Relaxed structures: P63/mmc NiSb(10-11) on I41/a BaWO4(001)

4 cells of NiSb(10-11) on 3 of BaWO4(001), with [1-210] along [110]; the film is strained by +1.3% and −2.9% in the plane and +0.8% along its normal. The learned potential PET-MAD placed the film on the substrate, for up to three pairs of terminations. DFT then relaxed up to 6 Å on each side of the interface, with the rest of the substrate held and the rest of the film rigid, and the same atoms of each slab alone.

The interface (18 Ba, 40 Ni, 72 O, 40 Sb and 18 W atoms), relaxed in r2SCAN+rVV10:
188
Lattice="5.609 5.609 0 -11.2181 5.609 0 0 0 46.08" pbc="T T F"
O -1.224 2.014 6.923
O -4.401 3.602 6.923
O 1.208 3.602 6.923
O -6.833 7.623 6.923
O -1.224 7.623 6.923
O -4.401 9.211 6.923
Ba -8.413 5.607 7.843
Ba -2.804 5.607 7.843
Ba 2.805 5.607 7.843
W -0.004 2.802 7.928
W -5.613 8.411 7.928
W -0.004 8.411 7.928
O 0.81 1.493 8.862
O -6.423 4.106 8.873
O -0.814 4.106 8.873
O -4.799 7.102 8.862
O 0.81 7.102 8.862
O -6.423 9.715 8.873
O -2.076 1.507 9.998
O -3.533 4.098 9.997
O 2.076 4.098 9.997
O -7.685 7.116 9.998
O -2.076 7.116 9.998
O -3.533 9.707 9.997
Ba 0.001 0 10.985
W -2.804 2.803 10.986
Ba -5.608 5.609 10.985
Ba 0.001 5.609 10.985
W -8.413 8.412 10.986
W -2.804 8.412 10.986
O -4.1 2.088 11.984
O 1.509 2.088 11.984
O -1.509 3.521 11.984
O -4.1 7.697 11.984
O -7.118 9.13 11.984
O -1.509 9.13 11.984
O -9.709 4.892 13.124
O -4.1 4.892 13.124
O 1.509 4.892 13.124
O -7.118 6.326 13.124
O -1.509 6.326 13.124
O 4.1 6.326 13.124
Ba -5.609 2.804 14.124
Ba 0 2.804 14.124
W -8.414 5.609 14.124
W -2.804 5.609 14.124
W 2.804 5.609 14.124
Ba -5.609 8.414 14.124
O -7.697 4.314 15.124
O -2.088 4.314 15.124
O 3.521 4.314 15.124
O -9.13 6.904 15.124
O -3.521 6.904 15.124
O 2.088 6.904 15.124
O -0.717 1.295 16.264
O -4.892 4.314 16.264
O 0.717 4.314 16.264
O -6.326 6.904 16.264
O -0.717 6.904 16.264
O -4.892 9.923 16.264
W 0 0 17.264
Ba -2.804 2.804 17.264
Ba 2.804 2.804 17.264
W -5.609 5.609 17.264
W 0 5.609 17.264
Ba -2.804 8.414 17.264
O -6.904 4.892 18.264
O -1.295 4.892 18.264
O 4.314 4.892 18.264
O -9.923 6.326 18.264
O -4.314 6.326 18.264
O 1.295 6.326 18.264
O -1.295 2.088 19.404
O -4.314 3.521 19.404
O 1.295 3.521 19.404
O -6.904 7.697 19.404
O -1.295 7.697 19.404
O -4.314 9.13 19.404
Ba -2.794 5.618 20.345
W -5.611 2.808 20.396
W -0.004 2.816 20.408
Ba -8.438 5.595 20.421
Ba 2.799 5.645 20.45
W -5.614 8.418 20.404
O -6.347 4.108 21.369
O -0.735 4.091 21.395
O 0.724 7.138 21.408
O -4.874 7.151 21.402
O -6.283 9.734 21.423
O 0.677 1.526 21.452
O -3.576 4.202 22.371
O -2.046 7.081 22.366
O -7.615 7.185 22.431
O 1.997 4.151 22.574
O -3.287 9.817 22.845
O -2.27 1.51 22.88
W 2.799 2.809 23.45
W -2.749 3.124 23.534
W -2.817 8.206 23.514
Ba -5.74 5.46 23.553
Ba 5.597 5.597 23.618
Ba 0.177 5.95 23.745
O -1.372 3.935 24.271
O -4.223 7.464 24.261
O 1.624 1.953 24.493
O -7.18 9.151 24.508
O -1.485 8.389 24.712
O -4.05 2.916 24.751
Ni 1.26 1.519 26.345
Ni -4.355 4.156 26.297
Ni 4.016 4.258 26.314
Ni -1.519 7.268 26.351
Sb -0.385 3.116 27.303
Sb -5.945 5.846 27.26
Sb 2.448 5.922 27.257
Sb -3.239 8.736 27.405
Sb -2.634 5.397 27.58
Ni -0.08 5.639 27.644
Ni -8.491 5.618 27.701
Ni -5.714 8.402 27.731
Sb -5.462 10.979 27.66
Ni -2.85 2.832 27.766
Sb -8.217 8.139 27.786
Sb 0.237 8.139 27.853
Ni -1.414 1.325 29.018
Ni -7.013 4.128 28.991
Ni 1.401 4.152 28.97
Ni -4.225 6.916 28.995
Sb -8.596 5.713 30.227
Sb -0.188 5.713 30.204
Sb -5.799 8.517 30.238
Sb -2.993 2.917 30.255
Ni -2.733 5.463 30.328
Ni -8.365 8.277 30.395
Ni 0.043 8.276 30.433
Ni -5.548 11.076 30.356
Sb 0.301 2.429 30.578
Sb -5.3 5.223 30.598
Sb 3.107 5.225 30.594
Sb -2.513 8.023 30.589
Ni -1.283 4.01 31.819
Ni -6.892 6.815 31.819
Ni 1.522 6.815 31.819
Ni -4.087 9.619 31.819
Sb 2.732 2.8 33.014
Sb -2.877 5.604 33.014
Sb 5.537 5.604 33.014
Sb -0.072 8.409 33.014
Ni 0.176 2.551 33.242
Ni -5.433 5.355 33.242
Ni 2.981 5.355 33.242
Ni -2.628 8.16 33.242
Sb -2.38 2.303 33.469
Sb -7.989 5.108 33.469
Sb 0.424 5.108 33.469
Sb -5.184 7.912 33.469
Ni -3.98 3.904 34.641
Ni -9.589 6.708 34.641
Ni -1.175 6.708 34.641
Ni -6.784 9.513 34.641
Sb 0.04 2.684 35.891
Sb -5.569 5.488 35.891
Sb 2.845 5.488 35.891
Sb -2.764 8.293 35.891
Ni -2.53 2.453 36.079
Ni -8.139 5.257 36.079
Ni 0.275 5.257 36.079
Ni -5.334 8.062 36.079
Sb -2.27 4.999 36.258
Sb -7.879 7.804 36.258
Sb 0.534 7.804 36.258
Sb -5.074 10.608 36.258
Ni -1.081 0.998 37.493
Ni -6.69 3.803 37.493
Ni 1.723 3.803 37.493
Ni -3.886 6.607 37.493
Sb -2.684 2.598 38.735
Ni -2.367 5.084 38.714
Sb -8.293 5.402 38.735
Sb 0.121 5.402 38.735
Ni -7.976 7.888 38.714
Ni 0.438 7.888 38.714
Sb -5.488 8.207 38.735
Ni -5.171 10.693 38.714
Sb 0.707 2.014 39.176
Sb -4.902 4.818 39.176
Sb 3.511 4.818 39.176
Sb -2.098 7.622 39.176

The strained slab of P63/mmc NiSb(10-11) alone (40 Ni and 40 Sb atoms), relaxed in r2SCAN+rVV10:
80
Lattice="5.609 5.609 0 -11.2181 5.609 0 0 0 25.92" pbc="T T F"
Ni 1.198 1.508 6.594
Ni -4.411 4.313 6.594
Ni 4.003 4.313 6.594
Ni -1.606 7.118 6.594
Sb -0.417 3.133 7.382
Sb -6.026 5.938 7.382
Sb 2.387 5.938 7.382
Sb -3.222 8.742 7.382
Ni -2.903 2.814 7.863
Sb -2.64 5.349 7.877
Ni -8.513 5.619 7.862
Ni -0.099 5.619 7.863
Sb -8.249 8.153 7.877
Sb 0.165 8.154 7.877
Ni -5.708 8.423 7.862
Sb -5.445 10.958 7.878
Ni -1.427 1.339 9.134
Ni -7.036 4.143 9.134
Ni 1.377 4.143 9.134
Ni -4.232 6.948 9.134
Sb -3.009 2.92 10.374
Sb -8.618 5.724 10.374
Sb -0.204 5.724 10.374
Sb -5.813 8.529 10.374
Ni -2.767 5.483 10.517
Ni -8.376 8.288 10.517
Ni 0.037 8.288 10.517
Ni -5.572 11.092 10.517
Sb 0.276 2.44 10.724
Sb -5.332 5.245 10.724
Sb 3.081 5.245 10.724
Sb -2.528 8.049 10.724
Ni -1.313 4.029 11.957
Ni -6.922 6.834 11.957
Ni 1.491 6.834 11.957
Ni -4.118 9.638 11.957
Sb 2.702 2.819 13.151
Sb -2.907 5.624 13.151
Sb 5.506 5.624 13.151
Sb -0.103 8.428 13.151
Ni 0.146 2.57 13.379
Ni -5.463 5.374 13.379
Ni 2.95 5.374 13.379
Ni -2.658 8.179 13.379
Sb -2.41 2.322 13.607
Sb -8.019 5.127 13.607
Sb 0.394 5.127 13.607
Sb -5.215 7.931 13.607
Ni -4.01 3.923 14.779
Ni -9.619 6.728 14.779
Ni -1.206 6.728 14.779
Ni -6.815 9.532 14.779
Sb 0.01 2.703 16.028
Sb -5.599 5.507 16.028
Sb 2.814 5.507 16.028
Sb -2.794 8.312 16.028
Ni -2.56 2.472 16.216
Ni -8.169 5.276 16.216
Ni 0.244 5.276 16.216
Ni -5.365 8.081 16.216
Sb -2.3 5.019 16.396
Sb -7.909 7.823 16.396
Sb 0.504 7.823 16.396
Sb -5.105 10.628 16.396
Ni -1.112 1.017 17.631
Ni -6.721 3.822 17.631
Ni 1.693 3.822 17.631
Ni -3.916 6.626 17.631
Sb -2.714 2.617 18.872
Ni -2.397 5.103 18.851
Sb -8.323 5.421 18.872
Sb 0.09 5.421 18.872
Ni -8.006 7.908 18.851
Ni 0.407 7.908 18.851
Sb -5.519 8.226 18.872
Ni -5.202 10.712 18.851
Sb 0.676 2.033 19.313
Sb -4.933 4.837 19.313
Sb 3.481 4.837 19.313
Sb -2.128 7.642 19.313

The interface (18 Ba, 40 Ni, 72 O, 40 Sb and 18 W atoms), relaxed in r2SCAN+rVV10:
188
Lattice="5.609 5.609 0 -11.2181 5.609 0 0 0 46.08" pbc="T T F"
O -1.224 2.014 6.72
O -4.401 3.602 6.719
O 1.208 3.602 6.719
O -6.833 7.623 6.72
O -1.224 7.623 6.72
O -4.401 9.211 6.719
Ba -8.413 5.607 7.639
Ba -2.804 5.607 7.639
Ba 2.805 5.607 7.639
W -0.004 2.802 7.724
W -5.613 8.411 7.724
W -0.004 8.411 7.724
O 0.81 1.493 8.659
O -6.423 4.106 8.67
O -0.814 4.106 8.67
O -4.799 7.102 8.659
O 0.81 7.102 8.659
O -6.423 9.715 8.67
O -2.076 1.507 9.795
O -3.533 4.098 9.793
O 2.076 4.098 9.793
O -7.685 7.116 9.795
O -2.076 7.116 9.795
O -3.533 9.707 9.793
Ba 0.001 0 10.781
W -2.804 2.803 10.783
Ba -5.608 5.609 10.781
Ba 0.001 5.609 10.781
W -8.413 8.412 10.783
W -2.804 8.412 10.783
O -4.1 2.088 11.781
O 1.509 2.088 11.781
O -1.509 3.521 11.781
O -4.1 7.697 11.781
O -7.118 9.13 11.781
O -1.509 9.13 11.781
O -9.709 4.892 12.921
O -4.1 4.892 12.921
O 1.509 4.892 12.921
O -7.118 6.326 12.921
O -1.509 6.326 12.921
O 4.1 6.326 12.921
Ba -5.609 2.804 13.921
Ba 0 2.804 13.921
W -8.414 5.609 13.921
W -2.804 5.609 13.921
W 2.804 5.609 13.921
Ba -5.609 8.414 13.921
O -7.697 4.314 14.921
O -2.088 4.314 14.921
O 3.521 4.314 14.921
O -9.13 6.904 14.921
O -3.521 6.904 14.921
O 2.088 6.904 14.921
O -0.717 1.295 16.061
O -4.892 4.314 16.061
O 0.717 4.314 16.061
O -6.326 6.904 16.061
O -0.717 6.904 16.061
O -4.892 9.923 16.061
W 0 0 17.061
Ba -2.804 2.804 17.061
Ba 2.804 2.804 17.061
W -5.609 5.609 17.061
W 0 5.609 17.061
Ba -2.804 8.414 17.061
O -6.904 4.892 18.061
O -1.295 4.892 18.061
O 4.314 4.892 18.061
O -9.923 6.326 18.061
O -4.314 6.326 18.061
O 1.295 6.326 18.061
O -1.295 2.088 19.201
O -4.314 3.521 19.201
O 1.295 3.521 19.201
O -6.904 7.697 19.201
O -1.295 7.697 19.201
O -4.314 9.13 19.201
Ba -8.413 5.631 20.147
W 0 2.801 20.205
Ba -2.795 5.601 20.174
Ba 2.795 5.61 20.199
W -5.611 8.42 20.199
W 0 8.411 20.201
O 0.719 1.508 21.203
O -6.353 4.08 21.204
O -0.739 4.082 21.208
O -4.862 7.127 21.183
O 0.721 7.118 21.201
O -6.37 9.699 21.191
O -3.645 9.73 22.118
O -7.591 7.109 22.222
O -2.026 1.476 22.34
O -3.582 4.119 22.282
O 1.964 4.081 22.298
O -2.034 7.086 22.296
W -2.807 8.494 23.111
W -8.463 8.344 23.194
W -2.849 2.792 23.25
Ba -5.562 5.677 23.311
Ba -0.041 5.583 23.377
Ba -5.664 11.123 23.375
O -7.204 3.723 24.098
O 1.549 1.887 24.168
O 1.465 7.672 24.203
O -4.051 7.87 24.193
O -7.266 9.082 24.269
O -1.675 3.541 24.351
Sb 0.919 3.736 26.78
Sb 3.686 6.479 26.752
Sb -4.728 6.456 26.852
Sb -1.912 9.3 26.887
Ni -1.628 3.425 27.13
Sb -4.112 3.107 27.231
Sb -9.72 5.894 27.178
Sb -1.31 5.929 27.174
Sb -6.909 8.686 27.212
Ni -4.433 9.014 27.224
Ni -7.238 6.214 27.258
Ni 1.175 6.244 27.257
Ni -0.095 1.881 28.363
Ni 2.731 4.674 28.404
Ni -5.716 4.676 28.491
Ni -2.933 7.464 28.453
Sb -1.703 3.46 29.628
Sb 1.119 6.25 29.712
Sb -7.307 6.274 29.725
Sb -4.509 9.081 29.697
Ni -9.857 6.019 29.841
Ni -1.432 6.009 29.837
Ni -4.246 3.192 29.871
Ni -7.056 8.82 29.88
Sb 1.593 2.98 30.015
Sb 4.413 5.792 30.016
Sb -4.006 5.767 30.073
Sb -1.217 8.573 30.056
Ni -2.767 1.75 31.304
Ni 0.011 4.536 31.304
Ni -8.401 4.552 31.325
Ni -5.586 7.362 31.324
Sb -4.389 3.349 32.479
Sb -9.998 6.154 32.479
Sb -1.584 6.154 32.479
Sb -7.194 8.958 32.479
Ni 1.469 3.1 32.706
Ni -4.14 5.904 32.706
Ni 4.273 5.904 32.706
Ni -1.336 8.709 32.706
Sb -1.088 2.852 32.934
Sb -6.697 5.657 32.934
Sb 1.717 5.657 32.934
Sb -3.892 8.461 32.934
Ni -2.681 4.446 34.131
Ni -8.29 7.25 34.131
Ni 0.123 7.25 34.131
Ni -5.486 10.055 34.131
Sb 1.334 3.232 35.339
Sb -4.275 6.037 35.339
Sb 4.139 6.037 35.339
Sb -1.47 8.841 35.339
Ni -1.223 2.988 35.547
Ni -6.832 5.792 35.547
Ni 1.582 5.792 35.547
Ni -4.027 8.597 35.547
Sb -3.787 2.748 35.721
Sb -9.396 5.552 35.721
Sb -0.982 5.552 35.721
Sb -6.591 8.357 35.721
Ni 0.225 1.533 36.946
Ni -5.384 4.338 36.946
Ni 3.029 4.338 36.946
Ni -2.58 7.142 36.946
Ni -3.918 2.872 38.243
Sb -1.377 3.135 38.175
Ni -9.527 5.677 38.243
Ni -1.114 5.677 38.243
Sb -6.986 5.939 38.175
Sb 1.427 5.939 38.175
Ni -6.723 8.481 38.243
Sb -4.181 8.744 38.175
Sb 2.014 2.552 38.693
Sb -3.596 5.357 38.693
Sb 4.818 5.357 38.693
Sb -0.791 8.161 38.693
Ni -2.405 1.354 39.482
Ni -8.014 4.158 39.482
Ni 0.4 4.158 39.482
Ni -5.209 6.963 39.482

The strained slab of P63/mmc NiSb(10-11) alone (40 Ni and 40 Sb atoms), relaxed in r2SCAN+rVV10:
80
Lattice="5.609 5.609 0 -11.2181 5.609 0 0 0 25.92" pbc="T T F"
Sb 0.84 3.758 6.603
Sb -4.769 6.562 6.603
Sb 3.644 6.562 6.603
Sb -1.965 9.367 6.603
Sb -4.144 3.147 7.034
Sb -9.753 5.952 7.034
Sb -1.34 5.952 7.033
Sb -6.949 8.756 7.034
Ni -1.667 3.473 7.081
Ni -7.276 6.277 7.081
Ni 1.138 6.277 7.081
Ni -4.471 9.082 7.081
Ni -0.135 1.919 8.249
Ni -5.744 4.724 8.249
Ni 2.67 4.724 8.249
Ni -2.94 7.528 8.249
Sb -1.725 3.507 9.541
Sb -7.334 6.311 9.541
Sb 1.079 6.311 9.541
Sb -4.53 9.116 9.541
Ni -4.278 3.255 9.69
Ni -9.887 6.06 9.69
Ni -1.474 6.06 9.69
Ni -7.083 8.864 9.69
Sb 1.565 3.023 9.859
Sb -4.044 5.828 9.859
Sb 4.369 5.828 9.859
Sb -1.24 8.633 9.859
Ni -2.812 1.792 11.149
Ni -8.421 4.597 11.149
Ni -0.008 4.597 11.149
Ni -5.617 7.401 11.149
Sb -4.418 3.395 12.311
Sb -10.027 6.199 12.311
Sb -1.613 6.199 12.311
Sb -7.223 9.004 12.311
Ni 1.44 3.146 12.539
Ni -4.169 5.95 12.539
Ni 4.244 5.95 12.539
Ni -1.365 8.755 12.539
Sb -1.117 2.898 12.767
Sb -6.726 5.702 12.767
Sb 1.688 5.702 12.767
Sb -3.921 8.507 12.767
Ni -2.71 4.491 13.963
Ni -8.319 7.296 13.963
Ni 0.094 7.296 13.963
Ni -5.515 10.1 13.963
Sb 1.305 3.278 15.171
Sb -4.304 6.082 15.171
Sb 4.11 6.082 15.171
Sb -1.499 8.887 15.171
Ni -1.252 3.033 15.38
Ni -6.861 5.838 15.38
Ni 1.553 5.838 15.38
Ni -4.056 8.643 15.38
Sb -3.816 2.793 15.553
Sb -9.425 5.598 15.553
Sb -1.011 5.598 15.553
Sb -6.62 8.402 15.553
Ni 0.196 1.579 16.778
Ni -5.413 4.383 16.778
Ni 3 4.383 16.778
Ni -2.609 7.188 16.778
Sb -1.406 3.18 18.008
Sb -7.015 5.985 18.008
Sb 1.398 5.985 18.008
Sb -4.21 8.79 18.008
Ni -3.947 2.918 18.076
Ni -9.556 5.723 18.076
Ni -1.143 5.722 18.076
Ni -6.752 8.527 18.076
Sb 1.984 2.598 18.526
Sb -3.625 5.402 18.526
Sb 4.789 5.402 18.526
Sb -0.82 8.207 18.526
Ni -2.434 1.399 19.315
Ni -8.043 4.204 19.315
Ni 0.371 4.204 19.315
Ni -5.238 7.008 19.315
